Relaxed surfaces of Sc2C (P-3m1)

Miller indices refer to the conventional cell with roughly a = 3.3 Å, c = 5.7 Å. A slab's termination, or an adsorbate's site, needn't be the most stable one. Unless it was free, the lattice is the bulk crystal's, which may come from another functional.

A (0001) slab with H added as an adsorbate (C6HSc12, net moment 1 μB), relaxed in RPBE with the first 9 atoms held:
19
Lattice="0 5.816 0 -5.0368 2.908 0 0 0 23.069" pbc="T T F"
Sc -1.679 0.969 6.294
Sc -3.358 3.877 6.294
Sc 0 3.877 6.294
C 0 0 7.423
C -1.679 2.908 7.423
C -3.358 5.816 7.423
Sc -3.358 1.939 8.734
Sc 0 1.939 8.734
Sc -1.679 4.847 8.734
Sc 0 3.877 11.835
Sc -1.679 0.969 11.88
Sc -3.358 3.877 11.88
C 0 0.005 13.142
C -1.683 2.906 13.142
C -3.354 5.814 13.142
Sc 0 2.02 14.319
Sc -1.609 4.806 14.319
Sc -3.428 7.714 14.319
H 0 3.877 15.419

A (0001) slab with OH added as an adsorbate (C6HOSc12, net moment 0.9 μB), relaxed in RPBE with the first 9 atoms held:
20
Lattice="0 5.816 0 -5.0368 2.908 0 0 0 23.069" pbc="T T F"
Sc -1.679 0.969 6.294
Sc -3.358 3.877 6.294
Sc 0 3.877 6.294
C 0 0 7.423
C -1.679 2.908 7.423
C -3.358 5.816 7.423
Sc -3.358 1.939 8.734
Sc 0 1.939 8.734
Sc -1.679 4.847 8.734
Sc -3.36 3.875 11.833
Sc -0.002 3.875 11.898
Sc -1.68 6.783 11.898
C -5.029 2.912 13.142
C -1.69 2.911 13.142
C -3.36 5.803 13.142
Sc -3.36 2.025 14.338
Sc -4.961 4.8 14.338
Sc -1.758 4.8 14.338
O -3.36 3.875 15.633
H -3.36 3.875 16.601
